Relaxed point defects in Ga4SnO8 (C2/m)

Each is one defect in a periodic cell, named by the atoms that it adds and removes. Nearby atoms may have rearranged, and its site needn't be the most stable one. Unless it was free, the lattice is the bulk crystal's, which may come from another functional.

One interstitial Li atom (Ga48LiO96Sn12, charge +1), loosely relaxed in r2SCAN:
157
Lattice="-12.1327 0 -0.1065 5.3541 -9.2783 -7.9573 -5.3541 -9.2783 7.9573" pbc="T T T"
O -1.926 -9.282 -7.354
O 0.151 -10.826 -6.173
O -5.929 -9.289 -6.238
O 0.142 -7.73 -6.163
Ga -2.721 -9.283 -5.684
Ga 3.352 -10.815 -5.623
Ga 3.347 -7.731 -5.639
O -3.687 -10.833 -5.503
O -3.68 -7.733 -5.487
O 2.383 -9.274 -5.433
Ga 0.49 -12.371 -5.065
Ga -5.593 -10.835 -5.121
Ga 0.477 -9.279 -5.055
Ga -5.593 -7.74 -5.139
Ga 0.48 -6.185 -5.052
O -7.478 -10.827 -4.381
O -7.484 -7.734 -4.391
O -1.403 -12.378 -4.342
O -1.42 -9.278 -4.329
O -1.423 -6.185 -4.316
O -5.397 -6.186 -3.763
O 0.711 -13.928 -3.692
O -5.372 -12.374 -3.727
O 0.695 -10.822 -3.671
O -5.373 -9.278 -3.738
O 0.684 -7.726 -3.66
O 0.683 -4.645 -3.66
Ga -1.198 -13.916 -2.954
Ga -7.264 -12.362 -2.979
Ga -7.258 -9.275 -3.003
Ga -7.281 -6.186 -3.021
Ga -1.2 -10.825 -2.949
Ga -1.208 -7.727 -2.944
Ga -1.209 -4.644 -2.944
O -9.179 -15.464 -2.664
O -3.102 -13.918 -2.572
O -9.173 -12.366 -2.615
O -3.107 -10.827 -2.572
O -9.162 -9.276 -2.611
O -9.174 -6.185 -2.604
O -9.162 -3.095 -2.612
O -3.117 -7.724 -2.537
Ga -4.109 -6.185 -2.452
O -3.117 -4.646 -2.541
Ga -4.06 -15.463 -2.364
Ga -10.134 -13.915 -2.428
Ga -4.067 -12.373 -2.374
Ga -10.137 -10.819 -2.423
Ga -4.076 -9.284 -2.387
Ga -10.134 -7.737 -2.435
Ga -10.134 -4.633 -2.435
Ga -4.075 -3.086 -2.386
O -6.933 -13.913 -1.868
O -6.919 -10.815 -1.88
O -6.896 -7.714 -1.895
O -6.893 -4.658 -1.894
O -0.857 -15.463 -1.846
O -0.858 -12.373 -1.842
O -0.883 -9.272 -1.828
O -0.913 -6.186 -1.782
O -0.883 -3.099 -1.829
O -10.925 -17.013 -0.758
O -10.925 -13.914 -0.758
O -10.933 -10.81 -0.753
O -10.918 -7.751 -0.75
O -10.916 -4.62 -0.75
O -10.932 -1.561 -0.754
O -4.854 -15.463 -0.693
O -4.851 -12.374 -0.698
O -4.844 -9.278 -0.701
O -4.745 -6.187 -0.672
O -4.843 -3.093 -0.701
Sn -6.067 -7.741 -0.057
Sn -12.063 -6.185 -0.101
Sn -6.065 -4.63 -0.056
Sn -6.065 -17.012 -0.04
Sn -0.009 -15.464 -0.009
Sn -6.066 -13.915 -0.04
Sn -0.009 -12.36 -0.006
Sn -6.061 -10.825 -0.047
Sn -0.036 -9.276 0.002
Sn -0.035 -3.095 0.001
Sn -6.06 -1.546 -0.047
Sn -0.008 -0.01 -0.006
Li -2.943 -6.214 0.229
O -1.219 -17.014 0.643
O -7.282 -15.463 0.604
O -1.22 -13.913 0.643
O -7.28 -12.367 0.603
O -1.236 -10.825 0.65
O -7.278 -9.277 0.596
O -1.28 -7.679 0.631
O -7.262 -6.185 0.587
O -1.275 -4.69 0.63
O -7.277 -3.095 0.596
O -1.236 -1.546 0.65
O -11.281 -15.463 1.715
O -11.284 -12.36 1.72
O -11.321 -9.253 1.732
O -11.277 -6.185 1.747
O -11.319 -3.117 1.732
O -5.213 -13.918 1.795
O -5.203 -10.823 1.784
O -5.172 -7.724 1.758
O -5.174 -4.646 1.76
Ga -8.071 -15.464 2.274
Ga -2.007 -13.918 2.318
Ga -8.075 -12.366 2.274
Ga -2.002 -10.835 2.335
Ga -8.065 -9.279 2.271
Ga -8.064 -6.185 2.265
O -2.958 -6.187 2.324
Ga -8.064 -3.092 2.271
Ga -1.959 -7.755 2.378
O -9.029 -7.73 2.449
O -9.029 -4.641 2.45
Ga -1.961 -4.617 2.373
O -2.968 -15.464 2.523
O -9.034 -13.916 2.47
O -2.971 -12.376 2.525
O -9.042 -10.816 2.454
O -2.955 -9.28 2.52
O -2.955 -3.092 2.52
Ga -10.946 -13.908 2.819
Ga -10.948 -10.814 2.836
Ga -4.877 -12.37 2.902
Ga -4.865 -9.278 2.892
Ga -10.923 -7.731 2.865
Ga -4.873 -6.185 2.904
Ga -10.924 -4.639 2.864
O -12.838 -13.915 3.567
O -6.773 -12.371 3.629
O -12.832 -10.822 3.577
O -6.756 -9.27 3.615
O -12.818 -7.723 3.601
O -6.76 -6.186 3.61
O -12.82 -4.648 3.599
O -10.727 -12.372 4.22
O -10.725 -9.276 4.231
O -10.72 -6.185 4.243
O -4.659 -10.827 4.286
O -4.642 -7.721 4.265
Ga -12.612 -12.375 4.955
Ga -6.554 -10.825 5.008
Ga -12.617 -9.288 4.979
Ga -6.552 -7.733 5.003
Ga -12.61 -6.185 4.991
O -14.526 -9.283 5.343
O -8.46 -10.822 5.385
O -8.456 -7.731 5.386
Ga -15.49 -10.83 5.534
Ga -15.487 -7.734 5.53
Ga -9.42 -9.276 5.584
O -12.273 -10.835 6.078
O -6.212 -9.276 6.115
O -12.286 -7.736 6.089
O -10.205 -9.276 7.259

One interstitial Al atom (AlGa20O40Sn5, charge +3), loosely relaxed in r2SCAN:
66
Lattice="-5.3541 0 7.9573 -6.0663 7.7319 -0.0532 -6.0663 -7.7319 -0.0532" pbc="T T T"
Sn -6.045 -4.681 -0.051
Sn -6.05 -1.512 -0.051
Ga -9.516 -3.098 0.046
Sn -12.05 -0.004 -0.047
Sn -5.988 1.544 0.005
Sn -6.271 4.636 -0.045
O -7.248 -6.213 0.616
O -7.666 -3.095 0.591
O -7.251 0.022 0.616
O -7.254 3.055 0.649
O -7.252 6.219 0.65
O -4.878 4.635 1.561
O -5.293 -4.608 1.804
O -5.296 -1.582 1.805
O -11.186 -0.032 1.756
O -5.124 1.572 1.809
Ga -8.025 -6.191 2.303
Ga -8.027 -0.001 2.304
Ga -8.046 3.079 2.339
Ga -8.045 6.199 2.339
Al -7.985 -3.097 2.43
O -8.927 -4.589 2.476
O -8.926 -1.605 2.479
O -2.943 0.002 2.548
O -9.008 1.541 2.496
O -8.994 4.639 2.513
Ga -4.83 -3.095 2.905
Ga -10.838 -1.535 2.907
Ga -4.842 -0.001 2.904
Ga -10.906 1.543 2.852
Ga -4.774 3.072 2.961
O -6.735 -3.097 3.65
O -12.76 -1.606 3.575
O -12.781 1.526 3.611
O -6.696 3.148 3.629
O -6.716 0.013 3.665
O -10.649 -3.098 4.207
O -10.674 3.105 4.213
O -4.608 -1.567 4.266
O -10.669 -0.02 4.26
O -4.605 1.557 4.312
Ga -12.547 -3.098 4.963
Ga -6.523 -1.541 5.007
Ga -12.544 0.018 4.997
Ga -12.591 3.079 4.953
Ga -6.479 1.516 5.052
O -8.41 -4.635 5.445
O -8.408 -1.556 5.448
O -14.454 0.005 5.376
O -8.387 1.535 5.431
Ga -9.389 3.055 5.526
Ga -9.39 6.219 5.526
Ga -9.37 -6.186 5.617
Ga -9.385 -3.094 5.63
Ga -9.368 -0.006 5.621
O -8.401 4.636 5.743
O -12.216 4.635 6.047
O -12.246 -4.644 6.09
O -12.247 -1.553 6.09
O -12.114 1.598 6.101
O -6.043 -0.062 6.156
O -10.145 -6.198 7.301
O -10.253 -3.095 7.296
O -10.148 0.005 7.303
O -10.011 3.224 7.332
O -10.011 6.046 7.333

One interstitial Al atom (AlGa20O40Sn5, charge +1), loosely relaxed in r2SCAN:
66
Lattice="-5.3541 0 7.9573 -6.0663 7.7319 -0.0532 -6.0663 -7.7319 -0.0532" pbc="T T T"
Sn -6.167 -1.607 -0.018
Sn -0.098 0.065 0.035
Sn -6.033 1.52 -0.025
Sn -6.033 4.667 -0.025
Sn -9.641 3.095 0.143
O -7.344 -6.096 0.618
O -7.342 -3.181 0.618
O -7.307 0.001 0.631
O -7.306 6.188 0.631
O -7.125 3.094 0.768
O -5.262 -4.637 1.619
O -11.311 0.036 1.729
O -5.245 -1.58 1.781
O -5.185 1.526 1.806
O -5.185 4.659 1.807
Ga -8.139 -6.182 2.28
Ga -8.139 -3.092 2.279
Ga -8.112 0.005 2.301
Ga -8.112 6.183 2.301
O -9.079 1.59 2.405
Ga -7.992 3.094 2.439
O -9.082 4.597 2.397
O -9.08 -1.534 2.501
O -9.075 -4.637 2.572
O -3.012 -0.01 2.555
Ga -4.957 -3.104 2.909
Ga -10.999 -1.523 2.863
Ga -4.931 -0.023 2.916
Ga -11.021 1.561 2.855
Ga -4.902 3.093 2.909
O -6.824 -3.113 3.64
O -12.886 -1.541 3.596
O -6.82 -0.005 3.649
O -12.889 1.568 3.585
O -6.746 3.094 3.727
O -10.793 0.005 4.245
O -10.782 3.094 4.188
O -10.82 -3.085 4.252
O -4.727 -1.551 4.298
O -4.753 1.539 4.305
Ga -12.681 -3.103 5.048
Ga -6.613 -1.557 5.045
Ga -12.678 0.011 4.989
Ga -12.675 3.092 4.982
Ga -6.614 1.558 5.1
O -8.543 1.534 5.334
O -8.545 4.657 5.331
O -8.522 -1.573 5.44
O -14.586 0.029 5.388
O -8.538 -4.639 5.479
Ga -9.538 -6.196 5.554
Ga -9.539 -3.082 5.554
Ga -9.483 -0.015 5.589
Ga -9.473 3.096 5.564
Ga -9.485 6.208 5.59
O -12.362 -1.542 6.11
O -12.324 1.562 6.118
O -12.324 4.623 6.118
O -12.468 -4.639 6.187
O -6.291 -0.003 6.162
O -10.398 -6.03 7.239
O -10.401 -3.248 7.239
O -10.257 -0.068 7.27
O -10.213 3.093 7.253
O -10.257 6.254 7.272
Al -11.828 -4.64 7.869

One interstitial Al atom (AlGa20O40Sn5, charge +2, atomic moments summing to 0.9 μB), loosely relaxed in r2SCAN:
66
Lattice="-5.3541 0 7.9573 -6.0663 7.7319 -0.0532 -6.0663 -7.7319 -0.0532" pbc="T T T"
Sn -6.142 -7.668 -0.009
Sn -6.147 -1.605 -0.01
Sn -6.069 1.508 -0.043
Sn -6.067 4.677 -0.042
Sn -9.648 3.097 0.186
O -7.318 -6.092 0.62
O -7.318 -3.184 0.619
O -7.32 -0.014 0.618
O -7.318 6.203 0.615
O -7.345 3.094 0.669
O -5.217 -4.638 1.599
O -11.315 0.028 1.742
O -5.251 -1.573 1.793
O -5.282 1.563 1.812
O -5.281 4.626 1.812
Ga -8.135 -6.182 2.273
Ga -8.134 -3.091 2.272
Ga -8.123 -0.003 2.288
O -9.091 1.61 2.304
O -9.093 4.577 2.296
Ga -8.125 6.192 2.283
O -9.096 -1.544 2.481
O -3.031 0.002 2.532
Ga -7.983 3.094 2.482
O -9.074 -4.636 2.581
Ga -4.956 -3.09 2.928
Ga -11.009 -1.539 2.858
Ga -4.946 -0.005 2.909
Ga -11.019 1.543 2.877
Ga -4.896 3.094 2.924
O -6.828 -3.125 3.639
O -12.902 -1.55 3.593
O -12.893 1.58 3.584
O -6.834 0.005 3.651
O -6.745 3.094 3.75
O -10.8 -3.092 4.249
O -10.786 0.005 4.24
O -10.768 3.094 4.176
O -4.72 -1.552 4.291
O -4.734 1.547 4.3
Ga -6.606 -1.543 5.041
Ga -12.673 -0.004 4.984
Ga -12.666 3.092 4.977
Ga -12.676 -3.106 5.055
Ga -6.607 1.56 5.109
O -8.541 1.545 5.332
O -8.544 4.645 5.328
O -8.509 -1.558 5.443
O -14.575 0.015 5.388
Ga -9.522 -6.208 5.551
O -8.514 -4.638 5.639
Ga -9.522 -3.068 5.553
Ga -9.484 -0.009 5.597
Ga -9.487 3.095 5.588
Ga -9.485 6.2 5.597
O -12.312 -1.56 6.105
O -12.321 1.553 6.099
O -12.32 4.63 6.099
O -12.407 -4.638 6.191
O -6.241 0.013 6.159
O -10.304 -6.025 7.283
O -10.307 -3.25 7.284
O -10.252 -0.058 7.281
O -10.255 3.092 7.272
O -10.25 6.244 7.283
Al -11.82 -4.64 7.88

One interstitial Co atom (CoGa20O40Sn5, charge +3, atomic moments summing to 3.9 μB), loosely relaxed in r2SCAN:
66
Lattice="-5.3541 0 7.9573 -6.0663 7.7319 -0.0532 -6.0663 -7.7319 -0.0532" pbc="T T T"
Sn -12.074 0.002 -0.086
Sn -6.009 1.549 -0.034
Co -9.568 -3.088 0.379
O -7.622 -3.091 0.494
O -7.282 -6.215 0.565
O -7.281 0.034 0.566
O -7.277 3.061 0.625
O -7.278 6.223 0.622
O -5.013 4.642 1.604
O -11.24 -0.011 1.735
O -5.384 -4.587 1.798
O -5.385 -1.591 1.797
O -5.173 1.563 1.787
Ga -8.079 -6.199 2.233
Ga -8.079 0.017 2.235
O -9.029 -4.582 2.27
O -9.03 -1.6 2.268
Ga -8.089 3.078 2.304
Ga -8.09 6.203 2.301
Ga -7.92 -3.091 2.405
O -9.04 4.64 2.427
O -2.999 -0.001 2.503
O -9.067 1.55 2.451
Ga -10.967 1.563 2.834
Ga -4.845 -3.089 2.901
Ga -10.909 -1.498 2.909
Ga -4.897 -0.01 2.887
Ga -4.843 3.05 2.961
O -12.808 -1.585 3.54
O -6.793 0.015 3.623
O -12.861 1.535 3.568
O -6.741 3.134 3.595
O -6.714 -3.091 3.704
O -10.696 -3.091 4.162
O -10.717 0.005 4.23
O -10.712 3.1 4.208
O -4.644 -1.548 4.26
O -4.653 1.546 4.282
Ga -12.614 -3.092 4.935
Ga -12.632 3.067 4.944
Ga -6.56 -1.518 4.998
Ga -12.608 0.019 4.967
Ga -6.54 1.528 5.023
O -8.476 -4.635 5.344
O -8.471 -1.547 5.345
O -14.505 -0.001 5.372
O -8.437 1.553 5.426
Ga -9.424 3.086 5.548
O -8.434 4.642 5.517
Ga -9.424 6.198 5.547
Ga -9.417 -6.191 5.585
Ga -9.434 -3.089 5.59
Ga -9.412 0.009 5.585
O -12.268 -4.637 6.045
O -12.266 -1.546 6.044
O -12.322 4.64 6.026
O -6.095 -0.042 6.125
O -12.166 1.59 6.071
O -10.17 -6.185 7.277
O -10.263 -3.091 7.269
O -10.17 0.004 7.275
O -10.087 3.244 7.338
O -10.086 6.04 7.338
Sn -11.667 4.642 7.85
Sn -11.435 -4.672 7.867
Sn -11.434 -1.509 7.867

One interstitial Co atom (CoGa20O40Sn5, charge +1), loosely relaxed in r2SCAN:
66
Lattice="-5.3541 0 7.9573 -6.0663 7.7319 -0.0532 -6.0663 -7.7319 -0.0532" pbc="T T T"
Sn -6.115 -1.559 -0.041
Sn -6.103 4.651 -0.032
O -7.268 -6.202 0.561
O -7.365 -3.136 0.586
O -7.309 0.004 0.645
O -7.294 3.086 0.606
O -7.295 6.201 0.591
Co -3.695 2.835 0.81
O -5.008 1.696 1.634
O -11.284 0.014 1.74
O -5.247 -4.619 1.794
O -5.258 -1.536 1.786
O -5.223 4.667 1.807
Ga -8.024 -6.243 2.252
Ga -8.019 -3.049 2.319
Ga -8.103 0.016 2.319
Ga -8.098 3.098 2.277
Ga -8.059 6.174 2.276
O -8.99 -4.642 2.481
O -9.035 -1.542 2.511
O -2.964 -0.023 2.53
O -9.061 1.561 2.471
O -9.046 4.643 2.45
Ga -10.957 1.559 2.847
Ga -4.868 -3.079 2.897
Ga -10.948 -1.512 2.867
Ga -4.842 0.003 2.892
Ga -4.928 3.164 3.03
O -12.84 -1.556 3.586
O -6.723 0.064 3.582
O -12.836 1.541 3.571
O -6.796 3.089 3.629
O -6.75 -3.073 3.657
O -4.663 1.573 4.245
O -10.742 3.087 4.225
O -10.739 -3.071 4.271
O -4.661 -1.546 4.278
O -10.741 0.001 4.252
Ga -12.646 -0.009 4.947
Ga -12.637 3.098 4.944
Ga -12.647 -3.078 4.994
Ga -6.53 -1.549 5.032
Ga -6.559 1.536 5.025
O -14.548 -0.003 5.323
O -8.474 -4.621 5.355
O -8.438 -1.537 5.412
O -8.457 1.52 5.393
O -8.478 4.624 5.406
Ga -9.416 3.066 5.52
Ga -9.421 -6.179 5.559
Ga -9.413 -3.075 5.612
Ga -9.44 -0.012 5.609
Ga -9.434 6.18 5.583
O -12.287 -4.642 6.07
O -12.341 -1.538 6.099
O -6.171 -0.006 6.108
O -12.345 1.553 6.051
O -12.255 4.614 6.081
O -10.178 -6.181 7.245
O -10.186 3.036 7.245
O -10.227 -3.081 7.274
O -10.273 -0.007 7.259
O -10.196 6.157 7.273
Sn -17.452 -0.005 7.843
Sn -11.406 -4.653 7.899
Sn -11.534 1.514 7.862

One interstitial Co atom (CoGa20O40Sn5, charge -1), loosely relaxed in r2SCAN:
66
Lattice="-5.3541 0 7.9573 -6.0663 7.7319 -0.0532 -6.0663 -7.7319 -0.0532" pbc="T T T"
Sn -12.104 0.008 -0.059
O -8.172 -3.098 -0.033
Sn -6.039 1.532 -0.008
Sn -6.01 -4.559 0.104
Sn -6.016 -1.638 0.105
O -7.249 -6.218 0.603
O -7.249 0.026 0.605
O -7.363 3.03 0.64
O -7.36 6.238 0.636
Ga -9.641 -3.074 0.915
Co -7.297 -3.106 1.638
O -10.805 3.02 1.741
O -5.283 4.637 1.733
O -4.743 -1.479 1.797
O -11.264 -0.015 1.775
O -5.196 1.558 1.827
Ga -8.021 -5.981 2.265
O -9.129 -4.507 2.265
O -9.133 -1.67 2.265
Ga -8.017 -0.203 2.267
Ga -8.089 2.997 2.366
Ga -8.09 6.278 2.363
O -8.902 1.38 2.642
O -8.863 4.637 2.617
O -2.836 0.163 2.69
Ga -4.717 -3.096 2.884
Ga -4.754 0.026 2.94
Ga -10.822 1.517 2.89
Ga -10.941 -1.495 2.975
Ga -4.869 3.04 3.023
O -6.561 -3.099 3.505
O -12.748 1.614 3.549
O -12.803 -1.501 3.636
O -6.68 -0.075 3.604
O -6.734 3.044 3.689
O -10.726 -3.095 4.211
O -10.684 0.016 4.29
O -4.617 1.522 4.34
O -10.613 3.067 4.322
O -4.548 -1.53 4.377
Ga -12.559 3.108 4.832
Ga -6.496 -1.569 4.885
Ga -12.572 0.006 5.049
Ga -12.568 -3.097 5.098
Ga -6.503 1.533 5.101
O -8.425 -4.667 5.254
O -8.427 -1.527 5.255
O -8.405 4.634 5.448
Ga -9.356 -3.099 5.52
O -14.465 -0.002 5.507
O -8.397 1.54 5.563
Ga -9.384 -6.179 5.653
Ga -9.384 -0.015 5.66
Ga -9.37 3.096 5.688
Ga -9.367 6.173 5.687
O -12.379 4.636 6.021
O -12.123 -4.663 6.108
O -12.127 -1.532 6.109
O -6.145 -0.069 6.141
O -12.215 1.606 6.088
O -10.042 -3.099 7.213
O -10.176 -6.186 7.316
O -10.178 -0.011 7.32
O -10.205 3.212 7.384
O -10.196 6.053 7.391
Sn -11.726 4.631 7.878

One interstitial Co atom (CoGa20O40Sn5, atomic moments summing to 1.2 μB), loosely relaxed in r2SCAN:
66
Lattice="-5.3541 0 7.9573 -6.0663 7.7319 -0.0532 -6.0663 -7.7319 -0.0532" pbc="T T T"
Sn -12.107 -0.001 -0.104
Co -9.447 -3.028 0.181
O -7.411 -3.094 0.549
O -7.299 -6.204 0.58
O -7.293 0.023 0.58
O -7.302 3.069 0.602
O -7.305 6.207 0.604
O -11.25 -0.004 1.721
O -5.029 4.645 1.652
O -5.275 -4.629 1.785
O -5.277 -1.553 1.786
O -5.182 1.554 1.774
Ga -8.056 -6.21 2.268
Ga -8.08 -3.093 2.344
Ga -8.053 0.035 2.266
Ga -8.088 3.099 2.285
Ga -8.089 6.188 2.288
O -9.059 4.643 2.424
O -9.004 -4.673 2.55
O -9.004 -1.506 2.523
O -2.983 -0.007 2.517
O -9.049 1.561 2.463
Ga -10.916 -1.537 2.846
Ga -10.946 1.547 2.839
Ga -4.884 -3.093 2.888
Ga -4.878 0.002 2.894
Ga -4.851 3.087 2.895
O -12.809 -1.574 3.533
O -6.761 -3.092 3.636
O -6.76 0.026 3.627
O -12.827 1.523 3.573
O -6.742 3.125 3.584
O -10.714 -3.093 4.205
O -10.729 -0.004 4.233
O -10.731 3.094 4.213
O -4.665 -1.548 4.265
O -4.667 1.549 4.287
Ga -12.612 -3.093 4.929
Ga -12.631 3.079 4.939
Ga -6.563 -1.537 4.991
Ga -12.609 0.006 4.961
Ga -6.541 1.539 5.016
O -14.516 0.003 5.339
O -8.453 -4.638 5.423
O -8.452 -1.549 5.411
O -8.447 1.548 5.39
O -8.456 4.642 5.364
Ga -9.429 6.194 5.549
Ga -9.424 -6.183 5.575
Ga -9.426 -3.092 5.586
Ga -9.416 0 5.572
Ga -9.429 3.089 5.553
O -12.299 4.637 6.037
O -12.296 -4.635 6.056
O -12.296 -1.552 6.057
O -6.171 -0.022 6.121
O -12.233 1.563 6.067
O -10.196 -6.183 7.26
O -10.232 -3.092 7.262
O -10.188 -0.004 7.257
O -10.157 3.169 7.277
O -10.164 6.117 7.275
Sn -11.439 -4.652 7.89
Sn -11.435 -1.531 7.89
Sn -11.385 1.55 7.903
Sn -11.564 4.638 7.883

One interstitial Co atom (CoGa20O40Sn5, charge +2, atomic moments summing to 1 μB), loosely relaxed in r2SCAN:
66
Lattice="-5.3541 0 7.9573 -6.0663 7.7319 -0.0532 -6.0663 -7.7319 -0.0532" pbc="T T T"
Sn -12.067 -0.002 -0.09
Sn -6.023 1.55 -0.042
O -7.446 -3.093 0.5
O -7.264 -6.207 0.566
Co -9.611 -3.117 0.632
O -7.276 0.023 0.574
O -7.303 3.058 0.604
O -7.291 6.229 0.6
O -11.234 -0.007 1.735
O -5.125 4.637 1.659
O -5.32 -4.598 1.798
O -5.331 -1.579 1.801
O -5.182 1.558 1.785
Ga -8.091 -6.174 2.216
O -9.04 -4.536 2.217
Ga -8.085 0.005 2.235
O -9.028 -1.619 2.272
Ga -8.089 3.08 2.289
Ga -8.085 6.214 2.282
Ga -7.858 -3.076 2.356
O -9.028 4.648 2.411
O -2.992 0.016 2.499
O -9.057 1.544 2.463
Ga -10.962 1.564 2.835
Ga -4.822 -3.089 2.913
Ga -10.926 -1.512 2.896
Ga -4.891 -0.01 2.886
Ga -4.873 3.061 2.947
O -12.817 -1.566 3.537
O -6.793 0.008 3.62
O -12.871 1.55 3.553
O -6.755 3.119 3.597
O -6.699 -3.092 3.699
O -10.708 -3.091 4.172
O -10.724 0.003 4.225
O -10.714 3.088 4.228
O -4.641 -1.544 4.278
O -4.653 1.553 4.271
Ga -12.626 -3.092 4.938
Ga -12.627 3.065 4.948
Ga -6.551 -1.515 5.003
Ga -12.621 0.009 4.962
Ga -6.548 1.536 5.022
O -8.478 -4.636 5.313
O -8.467 -1.54 5.331
O -14.518 -0.008 5.367
O -8.443 1.55 5.431
O -8.453 4.635 5.399
Ga -9.42 -6.191 5.577
Ga -9.428 -3.087 5.574
Ga -9.42 0.008 5.582
Ga -9.423 3.09 5.585
Ga -9.422 6.179 5.588
O -12.262 -4.637 6.042
O -12.27 -1.548 6.041
O -12.336 4.641 6.036
O -6.109 -0.026 6.123
O -12.213 1.569 6.068
O -10.169 -6.18 7.269
O -10.225 -3.089 7.253
O -10.185 -0.002 7.266
O -10.136 3.201 7.335
O -10.107 6.054 7.353
Sn -11.425 -4.652 7.874
Sn -11.436 -1.531 7.875
Sn -11.63 4.639 7.859

One interstitial Co atom (CoGa20O40Sn5, charge +4, atomic moments summing to 1 μB), loosely relaxed in r2SCAN:
66
Lattice="-5.3541 0 7.9573 -6.0663 7.7319 -0.0532 -6.0663 -7.7319 -0.0532" pbc="T T T"
Sn -5.995 -1.549 0.041
Sn -12.065 -0.004 -0.015
O -7.215 3.094 0.648
O -7.329 -6.03 0.702
O -7.332 -3.242 0.709
O -7.213 0.003 0.657
O -7.218 6.181 0.66
Ga -9.096 -2.96 1.32
Ga -3.02 1.421 1.378
O -5.302 -4.634 1.749
O -4.927 1.557 1.679
O -4.936 4.629 1.681
O -11.282 0.032 1.805
O -5.202 -1.573 1.857
O -8.976 -4.635 2.273
Co -7.072 -4.63 2.254
Ga -8.041 -0.017 2.318
Ga -8.076 3.094 2.294
Ga -8.041 6.21 2.322
O -9.071 -1.514 2.427
O -2.997 -0.022 2.487
O -9.017 1.541 2.484
O -9.013 4.649 2.489
Ga -10.873 1.515 2.939
Ga -4.804 -3.058 2.994
Ga -10.938 -1.475 2.96
Ga -4.866 -0.07 3.013
Ga -4.853 3.093 3.041
O -12.8 1.835 3.412
O -6.732 -3.357 3.473
O -12.801 -1.563 3.624
O -6.717 3.092 3.58
O -6.733 0.016 3.673
O -10.711 -3.087 4.225
O -10.677 3.093 4.23
O -10.782 0.016 4.318
O -4.646 1.538 4.278
O -4.708 -1.56 4.373
Ga -12.624 -3.091 4.96
Ga -6.562 1.54 5.016
Ga -12.627 3.097 4.988
Ga -6.552 -1.44 5.148
Ga -12.618 -0.113 5.112
O -8.441 -1.509 5.337
O -14.504 -0.039 5.289
O -8.46 -4.64 5.384
O -8.441 1.545 5.422
O -8.436 4.64 5.427
Ga -9.359 -6.212 5.539
Ga -9.36 -3.069 5.541
Ga -9.415 0.015 5.623
Ga -9.393 3.095 5.58
Ga -9.409 6.168 5.628
O -12.29 -4.641 6.022
O -12.313 1.524 6.049
O -12.309 4.664 6.048
O -12.267 -1.615 6.197
O -6.209 0.059 6.249
O -10.152 -6.222 7.253
O -10.146 -3.059 7.256
O -10.135 0.031 7.336
O -10.179 3.094 7.273
O -10.128 6.151 7.342
Sn -11.305 -4.636 7.714
Sn -11.451 1.551 7.878
Sn -11.454 4.638 7.879

One interstitial F atom (FGa20O40Sn5, charge -1), loosely relaxed in r2SCAN:
66
Lattice="-5.3541 0 7.9573 -6.0663 7.7319 -0.0532 -6.0663 -7.7319 -0.0532" pbc="T T T"
F -9.432 -3.09 0.494
O -7.266 -6.134 0.6
O -7.268 -0.049 0.6
O -7.309 3.099 0.578
O -7.31 6.185 0.579
O -6.987 -3.091 0.684
O -5.069 -4.674 1.743
O -5.07 -1.507 1.743
O -11.291 -0.007 1.707
O -5.227 1.559 1.759
O -5.481 4.641 1.897
Ga -8.285 -3.091 1.989
Ga -8.054 -6.158 2.277
Ga -8.056 -0.027 2.278
Ga -8.064 3.103 2.27
Ga -8.061 6.181 2.272
O -2.934 0.021 2.514
O -9 1.528 2.461
O -9.024 4.642 2.502
O -9.05 -4.665 2.611
O -9.051 -1.52 2.614
Ga -10.972 -1.536 2.843
Ga -10.912 1.538 2.833
Ga -4.916 -3.091 2.851
Ga -4.847 0.014 2.884
Ga -4.905 3.085 2.896
O -6.804 -3.09 3.541
O -12.805 1.555 3.548
O -12.853 -1.513 3.605
O -6.74 -0.004 3.602
O -6.789 3.065 3.658
O -10.747 -3.092 4.225
O -10.732 0.022 4.23
O -10.729 3.093 4.213
O -4.66 -1.542 4.266
O -4.669 1.528 4.283
Ga -12.628 3.116 4.907
Ga -12.617 -3.091 4.984
Ga -6.557 -1.566 4.962
Ga -12.621 -0.001 4.958
Ga -6.56 1.551 5.01
O -14.528 -0.012 5.327
O -8.452 -4.65 5.409
O -8.448 -1.532 5.41
O -8.464 1.562 5.381
O -8.46 4.641 5.395
Ga -9.393 -3.09 5.507
Ga -9.415 -6.194 5.555
Ga -9.412 0.01 5.558
Ga -9.434 3.101 5.565
Ga -9.434 6.181 5.567
O -12.251 -4.64 6.086
O -12.25 -1.543 6.086
O -6.272 0.009 6.11
O -12.338 1.541 6.056
O -12.271 4.64 6.051
O -10.199 -6.227 7.232
O -10.123 -3.091 7.206
O -10.199 0.045 7.234
O -10.288 3.046 7.194
O -10.285 6.236 7.195
Sn -11.318 -4.639 7.889
Sn -11.318 -1.542 7.89
Sn -5.418 0.004 7.94
Sn -11.486 1.543 7.886
Sn -11.362 4.644 7.901
